Relaxed structures: I-4 Ti3Ge(100) on Im-3m Ta(100)

2 cells of Ti3Ge(100) on 9 of Ta(100), with [001] along [001]; the film is strained by −3.0% and −3.7% in the plane and +2.6% along its normal. The learned potential PET-MAD placed the film on the substrate, for up to three pairs of terminations. DFT then relaxed up to 6 Å on each side of the interface, with the rest of the substrate held and the rest of the film rigid, and the same atoms of each slab alone.

The interface (24 Ge, 63 Ta and 72 Ti atoms), relaxed in r2SCAN+rVV10:
159
Lattice="9.8821 0 0 0 9.8821 0 0 0 40.32" pbc="T T F"
Ta 3.288 -0.001 7.285
Ta 6.582 -0.001 7.285
Ta 9.876 -0.001 7.285
Ta 3.288 3.293 7.285
Ta 6.582 3.293 7.285
Ta 9.876 3.293 7.285
Ta 3.288 6.587 7.285
Ta 6.582 6.587 7.285
Ta 9.876 6.587 7.285
Ta 1.643 1.644 8.726
Ta 4.937 1.644 8.726
Ta 8.231 1.644 8.726
Ta 1.643 4.938 8.726
Ta 4.937 4.938 8.726
Ta 8.231 4.938 8.726
Ta 1.643 8.232 8.726
Ta 4.937 8.232 8.726
Ta 8.231 8.232 8.726
Ta 3.292 3.292 10.392
Ta 6.586 3.292 10.392
Ta 9.88 3.292 10.392
Ta 3.292 6.586 10.392
Ta 6.586 6.586 10.392
Ta 9.88 6.586 10.392
Ta 3.292 9.88 10.392
Ta 6.586 9.88 10.392
Ta 9.88 9.88 10.392
Ta 1.647 1.647 12.07
Ta 4.941 1.647 12.07
Ta 8.235 1.647 12.07
Ta 1.647 4.941 12.07
Ta 4.941 4.941 12.07
Ta 8.235 4.941 12.07
Ta 1.647 8.235 12.07
Ta 4.941 8.235 12.07
Ta 8.235 8.235 12.07
Ta 6.608 0.005 13.693
Ta 3.279 3.308 13.695
Ta 6.578 3.306 13.712
Ta 9.86 3.35 13.706
Ta 3.288 6.568 13.71
Ta 6.601 6.591 13.711
Ta 0.011 9.877 13.697
Ta 3.3 9.858 13.681
Ta 0.011 6.594 13.753
Ta 1.619 1.71 15.264
Ta 4.882 1.7 15.322
Ta 4.972 8.192 15.296
Ta 8.304 1.709 15.357
Ta 1.656 4.912 15.439
Ta 4.892 4.881 15.416
Ta 8.214 4.962 15.369
Ta 1.651 8.21 15.378
Ta 8.306 8.257 15.357
Ta 6.635 0.112 16.814
Ta 3.231 9.876 16.871
Ta 6.568 3.259 16.981
Ta 3.379 6.543 16.993
Ta 6.6 6.567 16.961
Ta 9.845 3.444 17.114
Ta 9.879 6.558 17.051
Ta 0.355 0.209 17.234
Ta 2.98 3.004 17.377
Ge 8.177 8.424 18.33
Ti 8.297 1.611 18.437
Ti 5.113 8.478 18.374
Ti 4.906 1.298 18.503
Ti 4.944 4.86 18.554
Ti 1.904 8.056 18.596
Ti 7.88 4.986 18.811
Ti 1.762 5.179 18.955
Ge 0.995 2.454 19.401
Ti 2.503 0.429 19.786
Ge 6.297 2.981 19.752
Ti 9.571 6.845 19.911
Ge 4.038 6.863 19.947
Ti 6.989 0.142 20.117
Ti 3.545 2.951 20.313
Ti 6.631 7.249 20.507
Ti 9.755 9.635 20.466
Ti 8.659 3.042 20.614
Ti 4.643 9.221 21.084
Ti 1.836 7.488 21.18
Ge 3.098 5.188 21.464
Ge 8.113 5.438 21.516
Ti 5.672 4.689 21.586
Ti 0.676 4.747 21.69
Ti 0.886 1.9 22.095
Ti 5.795 1.884 22.131
Ge 8.239 1.14 22.273
Ge 3.3 1.26 22.262
Ti 4.619 7.129 22.794
Ti 9.58 7.3 22.78
Ti 6.841 8.963 22.941
Ti 2.025 9.064 23.096
Ti 3.471 3.57 23.396
Ti 8.401 3.562 23.369
Ti 2.063 6.124 23.801
Ti 6.982 6.111 23.771
Ge 1.011 3.642 24.068
Ge 5.952 3.642 24.068
Ti 4.636 0.229 24.194
Ti 9.577 0.229 24.194
Ti 2.166 1.429 24.829
Ti 7.107 1.429 24.829
Ge 3.483 7.894 24.95
Ge 8.424 7.894 24.95
Ti 4.572 5.429 25.23
Ti 9.514 5.429 25.23
Ti 0.989 7.978 25.649
Ti 5.93 7.978 25.649
Ti 4.415 2.521 26.007
Ti 9.356 2.521 26.007
Ti 2.266 4.347 26.231
Ti 7.207 4.347 26.231
Ge 0.777 0.456 26.743
Ge 5.718 0.456 26.743
Ti 3.277 9.631 26.863
Ti 8.218 9.631 26.863
Ti 3.278 6.845 27.384
Ti 8.219 6.845 27.384
Ge 0.778 6.141 27.506
Ge 5.719 6.141 27.506
Ti 2.273 2.244 28.018
Ti 7.215 2.244 28.018
Ti 4.408 4.083 28.253
Ti 9.349 4.083 28.253
Ti 1.012 8.525 28.564
Ti 5.953 8.525 28.564
Ti 4.561 1.175 29.011
Ti 9.502 1.175 29.011
Ge 3.499 8.611 29.275
Ge 8.44 8.611 29.275
Ti 2.174 5.168 29.422
Ti 7.115 5.168 29.422
Ti 4.647 6.405 30.084
Ti 9.588 6.405 30.084
Ge 1.014 2.954 30.157
Ge 5.955 2.954 30.157
Ti 2.125 0.511 30.517
Ti 7.066 0.511 30.517
Ti 3.464 3.031 30.926
Ti 8.405 3.031 30.926
Ti 2.006 7.501 31.194
Ti 6.947 7.501 31.194
Ti 4.712 9.341 31.437
Ti 9.653 9.341 31.437
Ti 0.788 4.758 31.97
Ti 5.729 4.758 31.97
Ge 3.216 5.303 32.057
Ge 8.157 5.303 32.057
Ti 0.924 1.96 32.548
Ti 5.865 1.96 32.548
Ge 3.408 1.386 32.91
Ge 8.349 1.386 32.91
Ti 4.525 7.264 32.867
Ti 9.466 7.264 32.867
Ti 2.068 9.198 33.119
Ti 7.009 9.198 33.119

The strained slab of I-4 Ti3Ge(100) alone (24 Ge and 72 Ti atoms), relaxed in r2SCAN+rVV10:
96
Lattice="9.8821 0 0 0 9.8821 0 0 0 28" pbc="T T F"
Ti 0.871 8.376 6.71
Ti 5.812 8.376 6.71
Ti 4.5 0.949 6.989
Ti 9.443 0.949 6.989
Ge 3.363 8.347 7.043
Ge 8.304 8.348 7.042
Ti 2.191 5.52 7.254
Ti 7.133 5.52 7.254
Ge 1.062 3.067 7.73
Ge 6.003 3.067 7.731
Ti 4.736 6.218 7.877
Ti 9.677 6.219 7.878
Ti 2.033 0.466 8.281
Ti 6.974 0.466 8.281
Ti 3.516 3.014 8.636
Ti 8.457 3.013 8.636
Ti 1.903 7.457 9.168
Ti 6.844 7.456 9.168
Ti 4.667 9.283 9.257
Ti 9.608 9.283 9.257
Ge 3.259 5.36 9.76
Ge 8.2 5.36 9.76
Ti 0.823 4.683 9.893
Ti 5.764 4.683 9.893
Ti 0.795 1.955 10.287
Ti 5.737 1.955 10.287
Ge 3.23 1.264 10.534
Ge 8.171 1.263 10.534
Ti 4.728 7.18 11.067
Ti 9.669 7.18 11.067
Ti 1.937 9.064 11.293
Ti 6.878 9.063 11.293
Ti 3.467 3.605 11.632
Ti 8.408 3.604 11.632
Ti 2.103 6.146 12.024
Ti 7.044 6.146 12.024
Ge 1.012 3.673 12.315
Ge 5.953 3.673 12.315
Ti 4.637 0.259 12.441
Ti 9.579 0.259 12.441
Ti 2.168 1.46 13.076
Ti 7.109 1.46 13.076
Ge 3.485 7.925 13.197
Ge 8.426 7.925 13.197
Ti 4.574 5.46 13.477
Ti 9.515 5.46 13.477
Ti 0.991 8.009 13.897
Ti 5.932 8.009 13.897
Ti 4.416 2.552 14.255
Ti 9.357 2.552 14.255
Ti 2.268 4.377 14.479
Ti 7.209 4.377 14.479
Ge 0.778 0.487 14.99
Ge 5.719 0.487 14.99
Ti 3.279 9.662 15.111
Ti 8.22 9.662 15.111
Ti 3.28 6.876 15.631
Ti 8.22 6.876 15.631
Ge 0.779 6.172 15.754
Ge 5.72 6.172 15.754
Ti 2.275 2.275 16.265
Ti 7.216 2.275 16.265
Ti 4.41 4.114 16.501
Ti 9.351 4.114 16.501
Ti 1.013 8.556 16.811
Ti 5.954 8.556 16.811
Ti 4.563 1.206 17.259
Ti 9.504 1.206 17.259
Ge 3.5 8.642 17.523
Ge 8.441 8.642 17.523
Ti 2.175 5.198 17.67
Ti 7.117 5.198 17.67
Ti 4.648 6.436 18.331
Ti 9.589 6.436 18.331
Ge 1.015 2.984 18.404
Ge 5.956 2.984 18.404
Ti 2.127 0.542 18.765
Ti 7.068 0.542 18.765
Ti 3.465 3.061 19.173
Ti 8.406 3.061 19.173
Ti 2.008 7.532 19.442
Ti 6.949 7.532 19.442
Ti 4.714 9.372 19.684
Ti 9.655 9.372 19.684
Ti 0.79 4.789 20.217
Ti 5.731 4.789 20.217
Ge 3.218 5.334 20.305
Ge 8.159 5.334 20.305
Ti 0.926 1.99 20.795
Ti 5.867 1.99 20.795
Ti 4.527 7.294 21.114
Ti 9.468 7.294 21.114
Ge 3.409 1.416 21.157
Ge 8.35 1.416 21.157
Ti 2.07 9.229 21.367
Ti 7.011 9.229 21.367

The interface (24 Ge, 63 Ta and 72 Ti atoms), relaxed in r2SCAN+rVV10:
159
Lattice="9.8821 0 0 0 9.8821 0 0 0 40.32" pbc="T T F"
Ta 3.288 -0.001 7.275
Ta 6.582 -0.001 7.275
Ta 9.876 -0.001 7.275
Ta 3.288 3.293 7.275
Ta 6.582 3.293 7.275
Ta 9.876 3.293 7.275
Ta 3.288 6.587 7.275
Ta 6.582 6.587 7.275
Ta 9.876 6.587 7.275
Ta 1.643 1.644 8.715
Ta 4.937 1.644 8.715
Ta 8.231 1.644 8.715
Ta 1.643 4.938 8.715
Ta 4.937 4.938 8.715
Ta 8.231 4.938 8.715
Ta 1.643 8.232 8.715
Ta 4.937 8.232 8.715
Ta 8.231 8.232 8.715
Ta 3.292 3.292 10.382
Ta 6.586 3.292 10.382
Ta 9.88 3.292 10.382
Ta 3.292 6.586 10.382
Ta 6.586 6.586 10.382
Ta 9.88 6.586 10.382
Ta 3.292 9.88 10.382
Ta 6.586 9.88 10.382
Ta 9.88 9.88 10.382
Ta 1.647 1.647 12.06
Ta 4.941 1.647 12.06
Ta 8.235 1.647 12.06
Ta 1.647 4.941 12.06
Ta 4.941 4.941 12.06
Ta 8.235 4.941 12.06
Ta 1.647 8.235 12.06
Ta 4.941 8.235 12.06
Ta 8.235 8.235 12.06
Ta 9.867 0 13.687
Ta 3.306 3.305 13.68
Ta 6.576 3.331 13.719
Ta 9.864 3.317 13.692
Ta 3.315 6.59 13.707
Ta 6.595 6.579 13.739
Ta 9.879 6.581 13.718
Ta 3.311 9.873 13.678
Ta 6.592 9.868 13.715
Ta 1.621 1.64 15.257
Ta 4.954 1.61 15.28
Ta 8.198 1.75 15.303
Ta 1.669 4.926 15.311
Ta 1.658 8.25 15.297
Ta 4.944 4.995 15.39
Ta 4.973 8.21 15.42
Ta 8.233 8.157 15.387
Ta 8.207 4.957 15.462
Ta 9.716 0.026 16.829
Ta 3.232 0.05 16.913
Ta 3.307 3.177 16.899
Ta 6.787 9.826 16.908
Ta 0.118 3.294 16.974
Ta 6.292 3.375 17.049
Ta 0.179 6.552 17.008
Ta 3.168 6.612 16.974
Ta 6.613 6.567 17.362
Ge 1.624 8.456 18.398
Ti 5.094 1.038 18.511
Ti 8.115 2.277 18.501
Ge 1.747 4.759 18.464
Ti 1.143 1.215 18.576
Ti 4.244 8.012 18.918
Ti 8.954 8.093 18.904
Ti 4.327 5.154 18.989
Ti 9.098 5.171 19.096
Ge 6.591 8.752 19.215
Ge 6.718 4.574 19.363
Ti 3.149 2.707 19.521
Ti 3.025 0.185 20.206
Ti 8.225 0.704 20.208
Ti 1.737 6.677 20.269
Ti 5.677 2.46 20.364
Ti 0.426 2.828 20.374
Ti 6.673 6.726 20.695
Ti 0.524 9.358 21.025
Ge 9.211 6.848 21.208
Ge 4.137 6.702 21.259
Ti 5.341 9.328 21.326
Ti 7.997 3.653 21.467
Ti 2.895 3.984 21.558
Ti 5.502 4.646 22.057
Ge 1.876 1.433 22.166
Ti 0.533 4.849 22.227
Ge 6.832 1.311 22.315
Ti 7.875 8.71 22.44
Ti 2.859 8.68 22.473
Ti 9.277 1.414 22.927
Ti 4.286 1.485 22.906
Ti 7.672 5.862 23.309
Ti 2.738 5.88 23.41
Ti 5.486 7.602 23.468
Ti 0.51 7.668 23.502
Ge 4.055 3.8 24.017
Ge 8.996 3.8 24.017
Ti 1.615 3.093 24.137
Ti 6.556 3.093 24.137
Ti 1.615 0.307 24.658
Ti 6.556 0.307 24.658
Ge 4.056 9.485 24.78
Ge 8.997 9.485 24.78
Ti 0.611 5.589 25.292
Ti 5.552 5.589 25.292
Ti 2.746 7.422 25.517
Ti 7.687 7.422 25.517
Ti 4.266 1.961 25.869
Ti 9.207 1.961 25.869
Ti 2.913 4.508 26.295
Ti 7.854 4.508 26.295
Ge 1.818 2.046 26.569
Ge 6.759 2.046 26.569
Ti 0.503 8.514 26.695
Ti 5.444 8.514 26.695
Ti 2.974 9.714 27.33
Ti 7.915 9.714 27.33
Ge 4.291 6.297 27.451
Ge 9.232 6.297 27.451
Ti 0.439 3.833 27.731
Ti 5.38 3.833 27.731
Ti 1.806 6.386 28.167
Ti 6.747 6.386 28.167
Ti 0.273 0.909 28.476
Ti 5.214 0.909 28.476
Ti 3.088 2.775 28.683
Ti 8.029 2.775 28.683
Ge 1.58 8.734 29.257
Ge 6.521 8.734 29.257
Ti 4.092 8.017 29.47
Ti 9.033 8.017 29.47
Ti 4.142 5.282 29.869
Ti 9.083 5.282 29.869
Ge 1.629 4.565 29.991
Ge 6.571 4.565 29.991
Ti 3.015 0.699 30.51
Ti 7.956 0.699 30.51
Ti 0.269 2.483 30.62
Ti 5.21 2.483 30.62
Ti 1.835 6.913 31.107
Ti 6.777 6.913 31.107
Ti 0.374 9.481 31.532
Ti 5.315 9.481 31.532
Ti 3.101 3.75 31.886
Ti 8.042 3.75 31.886
Ge 4.311 6.87 32.048
Ge 9.252 6.87 32.048
Ti 0.581 4.43 32.503
Ti 5.522 4.43 32.503
Ge 1.727 1.636 32.772
Ge 6.668 1.636 32.772
Ti 2.839 9.034 32.764
Ti 7.78 9.034 32.764
Ti 4.193 1.605 33.137
Ti 9.134 1.605 33.137

The strained slab of I-4 Ti3Ge(100) alone (24 Ge and 72 Ti atoms), relaxed in r2SCAN+rVV10:
96
Lattice="9.8821 0 0 0 9.8821 0 0 0 28" pbc="T T F"
Ti 0.374 0.818 6.658
Ti 5.315 0.818 6.658
Ge 1.71 8.602 6.794
Ge 6.652 8.602 6.793
Ti 2.804 2.741 6.913
Ti 7.745 2.741 6.913
Ti 4.164 8.071 7.229
Ti 9.105 8.071 7.229
Ge 1.56 4.743 7.7
Ge 6.501 4.743 7.7
Ti 4.071 5.25 7.807
Ti 9.012 5.25 7.807
Ti 3.018 0.652 8.307
Ti 7.959 0.652 8.307
Ti 0.33 2.514 8.556
Ti 5.271 2.514 8.556
Ti 1.788 7.006 8.828
Ti 6.729 7.006 8.827
Ti 0.44 9.502 9.239
Ti 5.381 9.502 9.239
Ti 2.997 3.587 9.641
Ti 7.937 3.587 9.641
Ge 4.282 7.057 9.597
Ge 9.223 7.057 9.597
Ti 0.516 4.878 10.366
Ti 5.456 4.878 10.366
Ge 1.825 1.397 10.483
Ge 6.766 1.397 10.483
Ti 2.885 8.825 10.748
Ti 7.826 8.825 10.748
Ti 4.275 1.484 11.171
Ti 9.216 1.484 11.171
Ti 2.751 5.939 11.512
Ti 7.691 5.939 11.512
Ti 0.575 7.738 11.781
Ti 5.516 7.737 11.781
Ge 4.041 3.867 12.245
Ge 8.982 3.867 12.245
Ti 1.601 3.16 12.366
Ti 6.542 3.16 12.366
Ti 1.601 0.374 12.886
Ti 6.542 0.374 12.886
Ge 4.042 9.552 13.009
Ge 8.983 9.552 13.009
Ti 0.597 5.655 13.52
Ti 5.538 5.655 13.52
Ti 2.732 7.489 13.745
Ti 7.673 7.489 13.745
Ti 4.252 2.028 14.098
Ti 9.193 2.028 14.098
Ti 2.899 4.575 14.524
Ti 7.84 4.575 14.524
Ge 1.805 2.113 14.798
Ge 6.746 2.113 14.798
Ti 0.489 8.581 14.924
Ti 5.43 8.581 14.924
Ti 2.96 9.781 15.559
Ti 7.901 9.781 15.559
Ge 4.277 6.364 15.68
Ge 9.218 6.364 15.68
Ti 0.425 3.9 15.96
Ti 5.367 3.9 15.96
Ti 1.792 6.453 16.396
Ti 6.733 6.453 16.396
Ti 0.26 0.975 16.704
Ti 5.2 0.975 16.704
Ti 3.074 2.841 16.912
Ti 8.015 2.841 16.912
Ge 1.567 8.801 17.486
Ge 6.508 8.801 17.486
Ti 4.078 8.084 17.699
Ti 9.019 8.084 17.699
Ti 4.128 5.349 18.098
Ti 9.069 5.349 18.098
Ge 1.616 4.632 18.219
Ge 6.557 4.632 18.219
Ti 3.001 0.766 18.738
Ti 7.942 0.766 18.738
Ti 0.255 2.55 18.849
Ti 5.196 2.55 18.849
Ti 1.821 6.98 19.336
Ti 6.763 6.98 19.336
Ti 0.36 9.548 19.761
Ti 5.301 9.548 19.761
Ti 3.087 3.817 20.114
Ti 8.028 3.817 20.114
Ge 4.297 6.936 20.277
Ge 9.238 6.936 20.277
Ti 0.567 4.497 20.732
Ti 5.508 4.497 20.732
Ge 1.714 1.703 21.001
Ge 6.655 1.703 21.001
Ti 2.825 9.101 20.993
Ti 7.766 9.101 20.993
Ti 4.179 1.672 21.366
Ti 9.12 1.672 21.366

The interface (24 Ge, 63 Ta and 72 Ti atoms), relaxed in r2SCAN+rVV10:
159
Lattice="9.8821 0 0 0 9.8821 0 0 0 40.32" pbc="T T F"
Ta 3.288 -0.001 7.107
Ta 6.582 -0.001 7.107
Ta 9.876 -0.001 7.107
Ta 3.288 3.293 7.107
Ta 6.582 3.293 7.107
Ta 9.876 3.293 7.107
Ta 3.288 6.587 7.107
Ta 6.582 6.587 7.107
Ta 9.876 6.587 7.107
Ta 1.643 1.644 8.547
Ta 4.937 1.644 8.547
Ta 8.231 1.644 8.547
Ta 1.643 4.938 8.547
Ta 4.937 4.938 8.547
Ta 8.231 4.938 8.547
Ta 1.643 8.232 8.547
Ta 4.937 8.232 8.547
Ta 8.231 8.232 8.547
Ta 3.292 3.292 10.214
Ta 6.586 3.292 10.214
Ta 9.88 3.292 10.214
Ta 3.292 6.586 10.214
Ta 6.586 6.586 10.214
Ta 9.88 6.586 10.214
Ta 3.292 9.88 10.214
Ta 6.586 9.88 10.214
Ta 9.88 9.88 10.214
Ta 1.647 1.647 11.892
Ta 4.941 1.647 11.892
Ta 8.235 1.647 11.892
Ta 1.647 4.941 11.892
Ta 4.941 4.941 11.892
Ta 8.235 4.941 11.892
Ta 1.647 8.235 11.892
Ta 4.941 8.235 11.892
Ta 8.235 8.235 11.892
Ta 0.023 3.275 13.496
Ta 3.307 3.289 13.482
Ta 6.622 3.277 13.452
Ta 3.248 6.637 13.538
Ta 6.582 6.586 13.519
Ta 6.598 9.826 13.535
Ta 3.272 0.018 13.568
Ta 0.007 6.617 13.577
Ta 0.041 9.877 13.572
Ta 5.039 1.681 15.022
Ta 8.26 1.668 15.104
Ta 1.665 4.832 15.074
Ta 5 4.985 15.068
Ta 8.178 4.786 15.153
Ta 8.238 8.227 15.195
Ta 1.703 1.688 15.261
Ta 4.793 8.204 15.269
Ta 1.683 8.376 15.383
Ta 9.831 6.314 16.618
Ta 3.734 3.488 16.724
Ta 6.613 6.522 16.705
Ta 6.519 9.807 16.729
Ta 9.663 0.47 17.038
Ta 0.046 3.378 16.965
Ta 2.931 6.257 16.971
Ta 6.699 2.842 17.068
Ta 3.733 0.84 17.168
Ge 1.262 8.034 18.212
Ti 3.789 8.477 18.184
Ti 8.551 8.214 18.259
Ti 7.855 4.673 18.601
Ge 6.078 7.928 18.729
Ti 2.392 3.827 18.811
Ti 4.928 5.471 18.769
Ti 1.49 0.635 19.154
Ti 6.413 0.469 19.343
Ti 0.187 5.871 19.302
Ti 4.958 2.776 19.426
Ti 9.734 2.829 19.681
Ge 8.905 0.376 19.947
Ge 3.936 0.422 20.034
Ti 2.67 6.832 20.141
Ti 7.59 6.829 20.357
Ge 6.406 4.546 20.82
Ti 0.226 8.136 20.89
Ge 1.462 4.522 21.049
Ti 5.074 8.202 21.064
Ti 7.461 2.144 21.225
Ti 2.48 2.12 21.267
Ti 3.945 4.614 21.55
Ti 8.823 4.679 21.663
Ti 2.452 9.137 22.019
Ti 7.417 9.182 22.022
Ti 0.192 1.078 22.224
Ti 5.163 1.069 22.237
Ge 3.672 6.971 22.721
Ti 6.194 6.316 22.838
Ti 1.235 6.356 22.831
Ge 8.64 7.057 22.762
Ti 6.195 3.601 23.335
Ti 1.237 3.559 23.433
Ge 3.69 2.894 23.492
Ge 8.614 2.884 23.504
Ti 0.256 8.862 24.006
Ti 5.197 8.862 24.006
Ti 2.391 0.813 24.231
Ti 7.332 0.813 24.231
Ti 3.911 5.235 24.584
Ti 8.852 5.235 24.584
Ti 2.559 7.781 25.01
Ti 7.5 7.781 25.01
Ge 1.464 5.319 25.284
Ge 6.405 5.319 25.284
Ti 0.148 1.905 25.41
Ti 5.089 1.905 25.41
Ti 2.62 3.106 26.045
Ti 7.561 3.106 26.045
Ge 3.936 9.57 26.166
Ge 8.877 9.57 26.166
Ti 0.085 7.106 26.446
Ti 5.026 7.106 26.446
Ti 1.442 9.655 26.865
Ti 6.383 9.655 26.865
Ti 4.868 4.198 27.223
Ti 9.809 4.198 27.223
Ti 2.719 6.023 27.447
Ti 7.66 6.023 27.447
Ge 1.225 2.136 27.934
Ge 6.166 2.136 27.934
Ti 3.72 1.456 28.043
Ti 8.661 1.456 28.043
Ti 3.719 8.503 28.57
Ti 8.66 8.503 28.57
Ge 1.223 7.828 28.725
Ge 6.164 7.828 28.725
Ti 2.7 3.956 29.276
Ti 7.641 3.956 29.276
Ti 4.89 5.746 29.507
Ti 9.831 5.746 29.507
Ti 1.482 0.342 29.792
Ti 6.423 0.342 29.792
Ti 0.057 2.881 30.188
Ti 4.998 2.881 30.188
Ge 3.98 0.401 30.398
Ge 8.921 0.401 30.398
Ti 2.61 6.828 30.66
Ti 7.551 6.828 30.66
Ti 0.183 8.109 31.248
Ti 5.124 8.109 31.248
Ti 2.655 2.189 31.598
Ti 7.596 2.189 31.598
Ge 1.445 4.501 31.614
Ge 6.386 4.501 31.614
Ti 3.908 4.751 31.995
Ti 8.849 4.751 31.995
Ti 2.566 9.179 32.275
Ti 7.507 9.179 32.275
Ti 0.286 1.173 32.427
Ti 5.227 1.173 32.427
Ti 1.373 6.528 33.161
Ti 6.314 6.528 33.161
Ge 3.801 7.085 33.294
Ge 8.742 7.085 33.294

The strained slab of I-4 Ti3Ge(100) alone (24 Ge and 72 Ti atoms), relaxed in r2SCAN+rVV10:
96
Lattice="9.8821 0 0 0 9.8821 0 0 0 28.8" pbc="T T F"
Ge 6.299 7.75 6.778
Ge 1.359 7.751 6.778
Ti 3.868 8.329 6.926
Ti 8.809 8.329 6.926
Ti 2.793 3.84 7.709
Ti 7.736 3.853 7.71
Ti 0.166 5.645 7.815
Ti 5.104 5.644 7.815
Ti 1.472 0.162 8.116
Ti 6.414 0.161 8.116
Ge 3.946 0.396 8.548
Ge 8.887 0.395 8.55
Ti 0.187 2.764 8.492
Ti 5.127 2.764 8.493
Ti 2.652 6.777 8.853
Ti 7.593 6.775 8.852
Ti 0.179 7.955 9.422
Ti 5.12 7.955 9.422
Ge 1.525 4.566 9.729
Ge 6.465 4.567 9.73
Ti 2.565 2.094 9.905
Ti 7.506 2.095 9.903
Ti 3.978 4.64 10.308
Ti 8.919 4.64 10.306
Ti 2.438 9.109 10.628
Ti 7.379 9.109 10.628
Ti 0.259 1.033 10.844
Ti 5.2 1.034 10.842
Ge 3.714 7.026 11.391
Ge 8.655 7.026 11.391
Ti 1.27 6.345 11.549
Ti 6.211 6.346 11.55
Ti 1.279 3.529 12.089
Ti 6.22 3.528 12.089
Ge 3.724 2.852 12.173
Ge 8.665 2.853 12.172
Ti 0.282 8.838 12.68
Ti 5.223 8.838 12.68
Ti 2.417 0.789 12.905
Ti 7.358 0.789 12.905
Ti 3.938 5.21 13.258
Ti 8.879 5.21 13.258
Ti 2.585 7.757 13.684
Ti 7.526 7.757 13.684
Ge 1.49 5.295 13.957
Ge 6.431 5.295 13.957
Ti 0.174 1.881 14.084
Ti 5.115 1.881 14.084
Ti 2.646 3.082 14.719
Ti 7.587 3.082 14.719
Ge 3.962 9.546 14.84
Ge 8.903 9.546 14.84
Ti 0.111 7.082 15.12
Ti 5.052 7.082 15.12
Ti 1.469 9.63 15.539
Ti 6.41 9.63 15.539
Ti 4.894 4.174 15.897
Ti 9.835 4.174 15.897
Ti 2.746 5.999 16.121
Ti 7.687 5.999 16.121
Ge 1.251 2.112 16.607
Ge 6.192 2.112 16.607
Ti 3.747 1.432 16.717
Ti 8.688 1.432 16.717
Ti 3.745 8.479 17.244
Ti 8.687 8.479 17.244
Ge 1.249 7.804 17.399
Ge 6.19 7.804 17.399
Ti 2.727 3.932 17.949
Ti 7.668 3.932 17.949
Ti 4.916 5.722 18.18
Ti 9.857 5.722 18.18
Ti 1.508 0.317 18.465
Ti 6.449 0.317 18.465
Ti 0.084 2.857 18.861
Ti 5.025 2.857 18.861
Ge 4.006 0.377 19.072
Ge 8.947 0.377 19.072
Ti 2.636 6.804 19.334
Ti 7.577 6.804 19.334
Ti 0.21 8.085 19.922
Ti 5.151 8.085 19.922
Ti 2.682 2.165 20.272
Ti 7.623 2.165 20.272
Ge 1.471 4.477 20.288
Ge 6.412 4.477 20.288
Ti 3.934 4.727 20.669
Ti 8.875 4.727 20.669
Ti 2.592 9.155 20.949
Ti 7.533 9.155 20.949
Ti 0.312 1.149 21.101
Ti 5.253 1.149 21.101
Ti 1.399 6.504 21.835
Ti 6.34 6.504 21.835
Ge 3.827 7.061 21.968
Ge 8.768 7.061 21.968
